Relaxed structures from a DFT study of the reaction B2H6(g) → BH3* + BH3(g) (dissociative adsorption) at the two atoms of one dimer (bare Ge and bare Ge) on otherwise H-covered Si0.75Ge0.25(001)-2×1, strained to the lattice of Si (−1.0%)

They can include metastable forms and reference structures, such as a clean host or a free molecule. Learned potentials proposed many of the starting structures, and made any amorphous part.

A slab (B2Ge29H52Si83), relaxed in r2SCAN+rVV10 with the first 64 atoms held:
166
Lattice="15.3748 0 0 0 15.3748 0 0 0 27.5" pbc="T T F"
H 1.922 0.796 6.033
H 5.766 0.796 6.033
H 9.609 0.796 6.033
H 13.453 0.758 6
H 1.922 3.047 6.033
H 5.766 3.047 6.033
H 9.609 3.047 6.033
H 13.453 3.085 6
H 1.922 4.64 6.033
H 5.766 4.64 6.033
H 9.609 4.602 6
H 13.453 4.602 6
H 1.922 6.891 6.033
H 5.766 6.891 6.033
H 9.609 6.929 6
H 13.453 6.929 6
H 1.922 8.446 6
H 5.766 8.483 6.033
H 9.609 8.483 6.033
H 13.453 8.483 6.033
H 5.766 10.735 6.033
H 9.609 10.735 6.033
H 13.453 10.735 6.033
H 1.922 10.773 6
H 1.922 12.327 6.033
H 5.766 12.327 6.033
H 9.609 12.327 6.033
H 13.453 12.327 6.033
H 1.922 14.579 6.033
H 5.766 14.579 6.033
H 9.609 14.579 6.033
H 13.453 14.579 6.033
Si 1.922 1.922 7.009
Si 5.766 1.922 7.009
Si 9.609 1.922 7.009
Ge 13.453 1.922 7.009
Si 1.922 5.766 7.009
Si 5.766 5.766 7.009
Ge 9.609 5.766 7.009
Ge 13.453 5.766 7.009
Ge 1.922 9.609 7.009
Si 5.766 9.609 7.009
Si 9.609 9.609 7.009
Si 13.453 9.609 7.009
Si 1.922 13.453 7.009
Si 5.766 13.453 7.009
Si 9.609 13.453 7.009
Si 13.453 13.453 7.009
Si 0 1.922 8.391
Ge 3.844 1.922 8.391
Si 7.687 1.922 8.391
Si 11.531 1.922 8.391
Ge 0 5.766 8.391
Si 3.844 5.766 8.391
Si 7.687 5.766 8.391
Si 11.531 5.766 8.391
Si 0 9.609 8.391
Si 3.844 9.609 8.391
Si 7.687 9.609 8.391
Si 11.531 9.609 8.391
Ge 0 13.453 8.391
Ge 3.844 13.453 8.391
Si 7.687 13.453 8.391
Si 11.531 13.453 8.391
Si 7.634 3.847 9.741
Si 11.577 3.844 9.74
Si 7.681 11.53 9.74
Si 11.546 11.53 9.742
Si 7.655 0 9.758
Ge 11.562 -0.001 9.793
Si 15.346 0.025 9.779
Si 15.347 3.818 9.775
Si 3.861 3.868 9.77
Si 0.007 7.713 9.764
Si 3.867 7.69 9.752
Ge 7.647 7.685 9.795
Ge 11.54 7.688 9.78
Si -0.001 11.506 9.763
Si 3.86 11.507 9.763
Ge 3.871 15.371 9.841
Si 9.612 11.533 11.046
Si 1.882 0.007 11.107
Si 1.915 3.844 11.062
Ge 9.606 3.847 11.065
Si 1.934 7.691 11.062
Si 9.605 7.695 11.127
Si 1.929 11.523 11.065
Si 9.575 15.372 11.08
Si 13.483 0.008 11.242
Si 5.756 3.849 11.181
Si 13.448 3.804 11.195
Si 5.721 7.687 11.218
Ge 13.492 7.715 11.24
Ge 5.777 11.546 11.214
Ge 13.459 11.537 11.215
Si 5.805 15.352 11.243
Si 1.908 1.938 12.401
Si 9.599 1.901 12.41
Si 1.907 5.765 12.384
Si 9.587 5.783 12.444
Si 1.927 9.607 12.395
Si 9.589 9.631 12.409
Si 1.921 13.443 12.395
Si 9.59 13.445 12.375
Ge 5.737 1.931 12.632
Si 13.419 1.92 12.63
Ge 5.747 5.756 12.644
Si 13.492 13.475 12.637
Ge 13.471 5.726 12.66
Ge 5.793 9.585 12.687
Si 13.473 9.628 12.682
Si 5.784 13.468 12.663
Ge 0.07 1.937 13.928
Si 11.411 1.913 13.888
Si 3.695 1.952 13.902
Si 11.424 5.708 13.919
Si 0.139 5.765 13.924
Si 3.697 5.758 13.893
Si 0.124 9.614 13.906
Si 3.72 9.583 13.906
Si 11.439 9.668 13.883
Si 0.117 13.44 13.9
Si 7.808 13.432 13.898
Si 3.743 13.457 13.873
Ge 11.442 13.459 13.894
Ge 7.788 1.9 13.957
Ge 7.79 5.873 14.008
Si 7.839 9.551 13.969
Ge 10.514 7.703 14.877
Si 10.814 0.017 15.143
Si 3.125 3.858 15.142
Si 0.734 7.696 15.125
Si 3.13 7.673 15.123
Si 0.697 11.53 15.137
Si 8.385 11.517 15.121
Si 10.788 11.529 15.146
Si 0.689 15.346 15.143
Ge 3.128 0.002 15.153
Si 10.84 3.809 15.154
Si 0.727 3.871 15.175
Ge 8.406 3.862 15.237
Ge 3.14 11.53 15.156
Si 8.415 15.317 15.157
Ge 8.124 7.759 15.621
H 11.378 0.016 16.525
H 11.463 3.8 16.51
H 3.698 3.859 16.52
H 0.219 7.698 16.524
H 3.669 7.662 16.515
H 0.141 11.526 16.523
H 11.353 11.515 16.528
H 7.861 11.552 16.52
H 0.143 15.331 16.532
H 0.176 3.89 16.563
H 3.703 11.55 16.584
H 7.88 15.291 16.551
H 3.699 15.369 16.579
H 7.9 3.823 16.688
H 13.095 6.664 16.775
H 11.356 7.758 16.844
H 13.206 8.706 16.828
B 12.532 7.782 17.142
B 13.112 6.432 18.082
H 12.347 5.564 18.341
H 14.247 6.419 18.43
H 12.587 7.596 18.434

A slab (B2Ge29H52Si83), relaxed in r2SCAN+rVV10 with the first 64 atoms held:
166
Lattice="15.3748 0 0 0 15.3748 0 0 0 27.5" pbc="T T F"
H 1.922 0.796 6.033
H 5.766 0.796 6.033
H 9.609 0.796 6.033
H 13.453 0.758 6
H 1.922 3.047 6.033
H 5.766 3.047 6.033
H 9.609 3.047 6.033
H 13.453 3.085 6
H 1.922 4.64 6.033
H 5.766 4.64 6.033
H 9.609 4.602 6
H 13.453 4.602 6
H 1.922 6.891 6.033
H 5.766 6.891 6.033
H 9.609 6.929 6
H 13.453 6.929 6
H 1.922 8.446 6
H 5.766 8.483 6.033
H 9.609 8.483 6.033
H 13.453 8.483 6.033
H 5.766 10.735 6.033
H 9.609 10.735 6.033
H 13.453 10.735 6.033
H 1.922 10.773 6
H 1.922 12.327 6.033
H 5.766 12.327 6.033
H 9.609 12.327 6.033
H 13.453 12.327 6.033
H 1.922 14.579 6.033
H 5.766 14.579 6.033
H 9.609 14.579 6.033
H 13.453 14.579 6.033
Si 1.922 1.922 7.009
Si 5.766 1.922 7.009
Si 9.609 1.922 7.009
Ge 13.453 1.922 7.009
Si 1.922 5.766 7.009
Si 5.766 5.766 7.009
Ge 9.609 5.766 7.009
Ge 13.453 5.766 7.009
Ge 1.922 9.609 7.009
Si 5.766 9.609 7.009
Si 9.609 9.609 7.009
Si 13.453 9.609 7.009
Si 1.922 13.453 7.009
Si 5.766 13.453 7.009
Si 9.609 13.453 7.009
Si 13.453 13.453 7.009
Si 0 1.922 8.391
Ge 3.844 1.922 8.391
Si 7.687 1.922 8.391
Si 11.531 1.922 8.391
Ge 0 5.766 8.391
Si 3.844 5.766 8.391
Si 7.687 5.766 8.391
Si 11.531 5.766 8.391
Si 0 9.609 8.391
Si 3.844 9.609 8.391
Si 7.687 9.609 8.391
Si 11.531 9.609 8.391
Ge 0 13.453 8.391
Ge 3.844 13.453 8.391
Si 7.687 13.453 8.391
Si 11.531 13.453 8.391
Si 7.632 3.847 9.741
Si 11.576 3.844 9.74
Si 7.68 11.53 9.74
Si 11.545 11.53 9.742
Si 7.655 0 9.758
Ge 11.562 -0.001 9.793
Si 15.346 0.025 9.779
Si 15.348 3.818 9.775
Si 3.861 3.869 9.772
Si 0.008 7.713 9.763
Si 3.869 7.69 9.753
Ge 7.648 7.685 9.796
Ge 11.54 7.688 9.78
Si 0.001 11.506 9.762
Si 3.862 11.507 9.765
Ge 3.871 15.371 9.841
Si 9.611 11.53 11.046
Si 1.883 0.007 11.107
Si 1.916 3.845 11.063
Ge 9.604 3.847 11.064
Si 1.935 7.691 11.062
Si 9.605 7.694 11.129
Si 1.931 11.522 11.065
Si 9.575 15.371 11.079
Si 13.483 0.008 11.241
Si 13.449 3.804 11.193
Si 5.757 3.854 11.186
Si 5.723 7.687 11.221
Ge 13.492 7.713 11.239
Ge 5.778 11.542 11.219
Ge 13.46 11.54 11.21
Si 5.805 15.353 11.243
Si 1.908 1.938 12.401
Si 9.598 1.901 12.408
Si 1.906 5.766 12.387
Si 9.587 5.78 12.445
Si 1.93 9.606 12.396
Si 9.59 9.63 12.41
Si 1.922 13.444 12.394
Si 9.59 13.444 12.374
Ge 5.736 1.932 12.633
Si 13.421 1.92 12.628
Si 13.493 13.476 12.635
Ge 13.474 5.724 12.657
Ge 5.749 5.762 12.654
Ge 5.796 9.581 12.696
Si 13.478 9.63 12.674
Si 5.784 13.469 12.663
Ge 0.07 1.938 13.928
Si 11.412 1.91 13.884
Si 3.694 1.953 13.902
Si 11.428 5.706 13.911
Si 0.136 5.765 13.925
Si 3.693 5.763 13.9
Si 0.124 9.615 13.903
Si 3.718 9.58 13.913
Si 11.446 9.672 13.873
Si 0.118 13.44 13.898
Si 7.81 13.432 13.897
Si 3.744 13.457 13.874
Ge 11.443 13.459 13.891
Ge 7.788 1.9 13.957
Ge 7.797 5.881 14.017
Si 7.847 9.546 13.979
Ge 10.539 7.705 14.875
Si 10.814 0.016 15.143
Si 10.842 3.807 15.147
Si 3.123 3.858 15.143
Si 0.711 7.697 15.131
Si 3.113 7.675 15.136
Si 0.696 11.531 15.135
Si 8.389 11.519 15.123
Si 10.792 11.529 15.143
Si 0.688 15.347 15.143
Ge 3.128 0.002 15.153
Si 0.725 3.872 15.176
Ge 8.408 3.862 15.238
Ge 3.139 11.531 15.156
Si 8.416 15.317 15.157
Ge 8.148 7.762 15.64
H 11.379 0.016 16.524
H 11.462 3.791 16.506
H 3.696 3.856 16.521
H 0.162 7.704 16.521
H 3.656 7.664 16.526
H 0.14 11.527 16.52
H 11.362 11.516 16.524
H 7.864 11.561 16.52
H 0.142 15.331 16.531
H 0.178 3.887 16.565
H 11.778 7.881 16.629
H 3.701 11.553 16.585
H 7.882 15.291 16.551
H 3.698 15.37 16.579
H 7.908 3.821 16.691
H 13.148 6.332 16.835
B 12.222 6.94 17.258
H 11.251 6.129 17.573
H 12.481 7.385 18.461
B 11.468 6.602 18.793
H 10.544 7.268 19.122
H 11.892 5.714 19.456

A slab (B2Ge29H52Si83), relaxed in r2SCAN+rVV10 with the first 64 atoms held:
166
Lattice="15.3748 0 0 0 15.3748 0 0 0 27.5" pbc="T T F"
H 1.922 0.796 6.033
H 5.766 0.796 6.033
H 9.609 0.796 6.033
H 13.453 0.758 6
H 1.922 3.047 6.033
H 5.766 3.047 6.033
H 9.609 3.047 6.033
H 13.453 3.085 6
H 1.922 4.64 6.033
H 5.766 4.64 6.033
H 9.609 4.602 6
H 13.453 4.602 6
H 1.922 6.891 6.033
H 5.766 6.891 6.033
H 9.609 6.929 6
H 13.453 6.929 6
H 1.922 8.446 6
H 5.766 8.483 6.033
H 9.609 8.483 6.033
H 13.453 8.483 6.033
H 5.766 10.735 6.033
H 9.609 10.735 6.033
H 13.453 10.735 6.033
H 1.922 10.773 6
H 1.922 12.327 6.033
H 5.766 12.327 6.033
H 9.609 12.327 6.033
H 13.453 12.327 6.033
H 1.922 14.579 6.033
H 5.766 14.579 6.033
H 9.609 14.579 6.033
H 13.453 14.579 6.033
Si 1.922 1.922 7.009
Si 5.766 1.922 7.009
Si 9.609 1.922 7.009
Ge 13.453 1.922 7.009
Si 1.922 5.766 7.009
Si 5.766 5.766 7.009
Ge 9.609 5.766 7.009
Ge 13.453 5.766 7.009
Ge 1.922 9.609 7.009
Si 5.766 9.609 7.009
Si 9.609 9.609 7.009
Si 13.453 9.609 7.009
Si 1.922 13.453 7.009
Si 5.766 13.453 7.009
Si 9.609 13.453 7.009
Si 13.453 13.453 7.009
Si 0 1.922 8.391
Ge 3.844 1.922 8.391
Si 7.687 1.922 8.391
Si 11.531 1.922 8.391
Ge 0 5.766 8.391
Si 3.844 5.766 8.391
Si 7.687 5.766 8.391
Si 11.531 5.766 8.391
Si 0 9.609 8.391
Si 3.844 9.609 8.391
Si 7.687 9.609 8.391
Si 11.531 9.609 8.391
Ge 0 13.453 8.391
Ge 3.844 13.453 8.391
Si 7.687 13.453 8.391
Si 11.531 13.453 8.391
Si 7.632 3.846 9.739
Si 11.576 3.844 9.74
Si 7.684 11.529 9.742
Si 11.546 11.53 9.742
Si 7.655 0 9.758
Ge 11.562 -0.001 9.793
Si 15.346 0.026 9.779
Si 15.347 3.818 9.775
Si 3.86 3.868 9.77
Si 0.007 7.714 9.764
Si 3.868 7.69 9.752
Ge 7.649 7.686 9.796
Ge 11.54 7.689 9.78
Si -0.001 11.506 9.763
Si 3.861 11.507 9.763
Ge 3.871 15.371 9.841
Si 1.882 0.007 11.107
Si 1.915 3.844 11.061
Ge 9.603 3.845 11.062
Si 1.935 7.69 11.062
Si 9.606 7.695 11.131
Si 1.93 11.523 11.064
Si 9.615 11.527 11.051
Si 9.575 15.373 11.079
Si 13.483 0.01 11.242
Si 5.755 3.85 11.181
Si 13.448 3.804 11.194
Si 5.722 7.688 11.218
Ge 13.491 7.715 11.241
Ge 5.779 11.545 11.215
Ge 13.459 11.538 11.214
Si 5.805 15.353 11.242
Si 1.908 1.938 12.401
Si 9.601 1.902 12.411
Si 1.906 5.764 12.384
Si 9.585 5.778 12.439
Si 1.931 9.607 12.393
Si 9.596 9.627 12.422
Si 1.921 13.443 12.395
Si 9.588 13.445 12.373
Ge 5.738 1.932 12.632
Si 13.418 1.921 12.631
Ge 5.748 5.757 12.644
Si 13.492 13.477 12.635
Ge 13.469 5.725 12.658
Ge 5.796 9.585 12.688
Si 13.472 9.629 12.683
Si 5.784 13.469 12.662
Ge 0.07 1.938 13.928
Si 11.411 1.918 13.893
Si 3.695 1.952 13.901
Si 11.421 5.708 13.909
Si 0.136 5.76 13.922
Si 3.696 5.758 13.892
Si 0.125 9.617 13.901
Si 3.722 9.584 13.907
Si 11.448 9.67 13.905
Si 0.117 13.44 13.9
Si 7.808 13.433 13.897
Si 3.743 13.457 13.873
Ge 11.441 13.465 13.887
Ge 7.789 1.902 13.957
Ge 7.79 5.875 14.007
Si 7.841 9.55 13.975
Ge 10.518 7.695 14.883
Si 10.814 0.019 15.143
Si 3.125 3.858 15.141
Si 0.732 7.694 15.113
Si 3.13 7.673 15.124
Si 0.698 11.531 15.136
Si 8.384 11.52 15.123
Si 10.787 11.543 15.148
Si 0.689 15.347 15.143
Ge 3.129 0.002 15.153
Si 10.841 3.818 15.157
Si 0.728 3.871 15.176
Ge 8.406 3.864 15.237
Ge 3.141 11.531 15.156
Si 8.415 15.318 15.157
Ge 8.126 7.757 15.623
H 11.378 0.011 16.525
H 11.461 3.821 16.515
H 3.7 3.859 16.519
H 0.215 7.702 16.514
H 3.662 7.662 16.518
H 0.14 11.522 16.521
H 7.861 11.558 16.522
H 11.35 11.559 16.53
H 0.143 15.331 16.532
H 0.182 3.886 16.565
H 3.703 11.551 16.584
H 7.88 15.291 16.55
H 3.699 15.369 16.578
H 7.896 3.824 16.687
H 11.438 7.409 16.751
H 13.36 8.028 17.026
B 12.136 8.105 17.459
H 11.846 9.233 17.674
H 13.723 6.177 17.849
B 13.532 7.313 18.133
H 12.281 7.451 18.573
H 14.242 7.926 18.86

A slab (BGe29H49Si83), relaxed in r2SCAN+rVV10 with the first 64 atoms held:
162
Lattice="15.3748 0 0 0 15.3748 0 0 0 27.5" pbc="T T F"
H 1.922 0.796 6.033
H 5.766 0.796 6.033
H 9.609 0.796 6.033
H 13.453 0.758 6
H 1.922 3.047 6.033
H 5.766 3.047 6.033
H 9.609 3.047 6.033
H 13.453 3.085 6
H 1.922 4.64 6.033
H 5.766 4.64 6.033
H 9.609 4.602 6
H 13.453 4.602 6
H 1.922 6.891 6.033
H 5.766 6.891 6.033
H 9.609 6.929 6
H 13.453 6.929 6
H 1.922 8.446 6
H 5.766 8.483 6.033
H 9.609 8.483 6.033
H 13.453 8.483 6.033
H 5.766 10.735 6.033
H 9.609 10.735 6.033
H 13.453 10.735 6.033
H 1.922 10.773 6
H 1.922 12.327 6.033
H 5.766 12.327 6.033
H 9.609 12.327 6.033
H 13.453 12.327 6.033
H 1.922 14.579 6.033
H 5.766 14.579 6.033
H 9.609 14.579 6.033
H 13.453 14.579 6.033
Si 1.922 1.922 7.009
Si 5.766 1.922 7.009
Si 9.609 1.922 7.009
Ge 13.453 1.922 7.009
Si 1.922 5.766 7.009
Si 5.766 5.766 7.009
Ge 9.609 5.766 7.009
Ge 13.453 5.766 7.009
Ge 1.922 9.609 7.009
Si 5.766 9.609 7.009
Si 9.609 9.609 7.009
Si 13.453 9.609 7.009
Si 1.922 13.453 7.009
Si 5.766 13.453 7.009
Si 9.609 13.453 7.009
Si 13.453 13.453 7.009
Si 0 1.922 8.391
Ge 3.844 1.922 8.391
Si 7.687 1.922 8.391
Si 11.531 1.922 8.391
Ge 0 5.766 8.391
Si 3.844 5.766 8.391
Si 7.687 5.766 8.391
Si 11.531 5.766 8.391
Si 0 9.609 8.391
Si 3.844 9.609 8.391
Si 7.687 9.609 8.391
Si 11.531 9.609 8.391
Ge 0 13.453 8.391
Ge 3.844 13.453 8.391
Si 7.687 13.453 8.391
Si 11.531 13.453 8.391
Si 11.578 3.844 9.739
Si 7.634 3.851 9.746
Si 7.68 11.528 9.744
Si 11.546 11.53 9.741
Si 7.654 0 9.759
Ge 11.563 -0.001 9.793
Si 15.346 0.025 9.78
Si 15.352 3.816 9.772
Si 3.859 3.867 9.768
Si 0.008 7.713 9.763
Si 3.865 7.69 9.752
Ge 7.644 7.685 9.796
Ge 11.541 7.688 9.781
Si 0.002 11.507 9.761
Si 3.857 11.508 9.762
Ge 3.871 15.371 9.841
Si 1.882 0.006 11.107
Si 9.575 -0.001 11.079
Si 1.917 3.843 11.063
Ge 9.612 3.851 11.071
Si 1.934 7.691 11.064
Si 9.602 7.695 11.127
Si 1.929 11.522 11.067
Si 9.615 11.533 11.05
Si 13.483 0.007 11.243
Si 5.751 3.848 11.182
Si 13.453 3.796 11.186
Si 5.718 7.687 11.22
Ge 13.493 7.714 11.239
Ge 5.77 11.549 11.214
Ge 13.462 11.544 11.207
Si 5.804 15.353 11.244
Si 1.909 1.936 12.401
Si 9.601 1.902 12.413
Si 1.908 5.764 12.384
Si 1.926 9.605 12.397
Si 9.588 9.625 12.416
Si 1.921 13.443 12.396
Si 9.589 13.447 12.377
Si 9.589 5.794 12.457
Ge 5.734 1.931 12.636
Si 13.421 1.918 12.631
Ge 13.485 5.714 12.643
Ge 5.726 5.755 12.645
Si 13.493 13.475 12.637
Ge 5.765 9.588 12.686
Si 13.483 9.636 12.668
Si 5.78 13.47 12.666
Ge 0.071 1.936 13.928
Si 11.413 1.91 13.891
Si 3.692 1.952 13.905
Si 11.458 5.688 13.919
Si 0.139 5.759 13.918
Si 3.683 5.764 13.909
Si 0.122 9.616 13.903
Si 3.704 9.577 13.925
Si 11.463 9.675 13.884
Si 0.118 13.439 13.901
Si 7.807 13.438 13.897
Si 3.74 13.455 13.878
Ge 11.442 13.457 13.893
Ge 7.788 1.901 13.957
Ge 7.77 5.828 14.001
Si 7.815 9.6 13.951
Ge 10.584 7.688 14.828
Si 10.814 0.014 15.146
Si 3.121 3.855 15.148
Si 0.695 7.692 15.128
Si 0.693 11.53 15.139
Si 8.38 11.535 15.139
Si 0.687 15.345 15.144
Ge 3.127 0.001 15.156
Si 10.841 3.803 15.164
Si 0.724 3.87 15.176
Si 3.098 7.672 15.15
Ge 3.136 11.531 15.165
Si 10.782 11.531 15.152
Si 8.415 15.32 15.159
Ge 8.408 3.848 15.259
Ge 8.174 7.76 15.468
H 11.379 0.011 16.527
H 11.469 3.806 16.516
H 3.694 3.854 16.525
H 0.127 7.691 16.508
H 3.626 7.659 16.543
H 0.131 11.527 16.521
H 11.353 11.517 16.529
H 7.849 11.566 16.531
H 0.139 15.331 16.531
H 0.17 3.887 16.561
H 3.7 11.552 16.591
H 7.878 15.293 16.551
H 3.697 15.369 16.581
H 7.893 3.812 16.701
H 6.261 7.869 17.157
B 7.444 7.796 17.425
H 7.795 6.745 17.901
H 7.919 8.797 17.9

A slab (BGe29H49Si83), relaxed in r2SCAN+rVV10 with the first 64 atoms held:
162
Lattice="15.3748 0 0 0 15.3748 0 0 0 27.5" pbc="T T F"
H 1.922 0.796 6.033
H 5.766 0.796 6.033
H 9.609 0.796 6.033
H 13.453 0.758 6
H 1.922 3.047 6.033
H 5.766 3.047 6.033
H 9.609 3.047 6.033
H 13.453 3.085 6
H 1.922 4.64 6.033
H 5.766 4.64 6.033
H 9.609 4.602 6
H 13.453 4.602 6
H 1.922 6.891 6.033
H 5.766 6.891 6.033
H 9.609 6.929 6
H 13.453 6.929 6
H 1.922 8.446 6
H 5.766 8.483 6.033
H 9.609 8.483 6.033
H 13.453 8.483 6.033
H 5.766 10.735 6.033
H 9.609 10.735 6.033
H 13.453 10.735 6.033
H 1.922 10.773 6
H 1.922 12.327 6.033
H 5.766 12.327 6.033
H 9.609 12.327 6.033
H 13.453 12.327 6.033
H 1.922 14.579 6.033
H 5.766 14.579 6.033
H 9.609 14.579 6.033
H 13.453 14.579 6.033
Si 1.922 1.922 7.009
Si 5.766 1.922 7.009
Si 9.609 1.922 7.009
Ge 13.453 1.922 7.009
Si 1.922 5.766 7.009
Si 5.766 5.766 7.009
Ge 9.609 5.766 7.009
Ge 13.453 5.766 7.009
Ge 1.922 9.609 7.009
Si 5.766 9.609 7.009
Si 9.609 9.609 7.009
Si 13.453 9.609 7.009
Si 1.922 13.453 7.009
Si 5.766 13.453 7.009
Si 9.609 13.453 7.009
Si 13.453 13.453 7.009
Si 0 1.922 8.391
Ge 3.844 1.922 8.391
Si 7.687 1.922 8.391
Si 11.531 1.922 8.391
Ge 0 5.766 8.391
Si 3.844 5.766 8.391
Si 7.687 5.766 8.391
Si 11.531 5.766 8.391
Si 0 9.609 8.391
Si 3.844 9.609 8.391
Si 7.687 9.609 8.391
Si 11.531 9.609 8.391
Ge 0 13.453 8.391
Ge 3.844 13.453 8.391
Si 7.687 13.453 8.391
Si 11.531 13.453 8.391
Si 7.633 3.847 9.74
Si 11.575 3.847 9.745
Si 7.682 11.529 9.74
Si 11.548 11.529 9.744
Si 7.659 0 9.76
Si 15.35 0.025 9.777
Si 15.344 3.817 9.774
Si 3.851 3.866 9.766
Si 0.004 7.713 9.764
Si 3.861 7.689 9.751
Ge 7.658 7.685 9.794
Ge 11.555 7.688 9.783
Si 3.849 11.509 9.759
Si 15.371 11.506 9.763
Ge 3.875 15.371 9.844
Ge 11.568 15.373 9.793
Si 1.885 0.006 11.107
Si 9.581 -0.001 11.079
Si 1.911 3.843 11.063
Ge 9.596 3.853 11.074
Si 1.931 7.691 11.064
Si 9.613 7.696 11.128
Si 1.924 11.522 11.067
Si 9.611 11.533 11.05
Si 13.49 0.007 11.239
Si 5.749 3.834 11.17
Si 13.451 3.808 11.197
Si 5.727 7.689 11.203
Ge 13.462 11.532 11.218
Ge 5.769 11.563 11.2
Si 5.812 15.353 11.248
Ge 13.502 7.711 11.256
Si 1.909 1.937 12.401
Si 9.612 1.901 12.413
Si 1.9 5.764 12.385
Si 1.918 9.606 12.398
Si 9.664 9.625 12.415
Si 1.922 13.443 12.395
Si 9.6 13.448 12.377
Si 9.661 5.795 12.458
Ge 5.738 1.932 12.643
Si 13.427 1.918 12.624
Ge 5.703 5.752 12.614
Si 13.498 13.476 12.631
Ge 13.467 5.715 12.672
Ge 5.745 9.595 12.656
Si 13.467 9.633 12.694
Si 5.786 13.469 12.672
Ge 0.074 1.938 13.93
Si 11.426 1.917 13.888
Si 3.693 1.95 13.905
Si 0.137 5.767 13.926
Si 3.68 5.758 13.903
Si 0.12 9.608 13.912
Si 3.701 9.584 13.917
Si 11.458 9.59 13.935
Si 7.803 9.684 13.893
Si 0.12 13.437 13.901
Si 7.82 13.436 13.901
Si 3.742 13.457 13.877
Ge 11.454 13.454 13.89
Ge 7.8 1.889 13.959
Ge 7.75 5.719 13.961
Si 11.447 5.786 13.964
Ge 8.7 7.727 14.856
Si 10.835 0.016 15.14
Si 3.12 3.853 15.148
Si 0.71 7.692 15.145
Si 3.113 7.673 15.135
Si 0.69 11.527 15.141
Si 10.859 11.509 15.146
Si 8.457 11.55 15.145
Si 0.687 15.345 15.143
Ge 3.127 0.001 15.157
Si 10.927 3.835 15.152
Si 0.723 3.873 15.179
Ge 3.133 11.535 15.162
Si 8.436 15.314 15.166
Ge 8.497 3.808 15.267
Ge 11.134 7.698 15.413
H 11.397 0.012 16.522
H 11.504 3.783 16.525
H 3.703 3.858 16.521
H 0.183 7.691 16.537
H 3.675 7.662 16.517
H 0.139 11.531 16.526
H 7.882 11.531 16.521
H 11.388 11.552 16.538
H 0.143 15.331 16.532
H 0.179 3.883 16.567
H 3.707 11.55 16.585
H 7.896 15.289 16.557
H 3.702 15.369 16.58
H 7.92 3.846 16.687
H 13.084 7.752 17.059
B 11.906 7.743 17.356
H 11.496 8.774 17.827
H 11.519 6.719 17.863
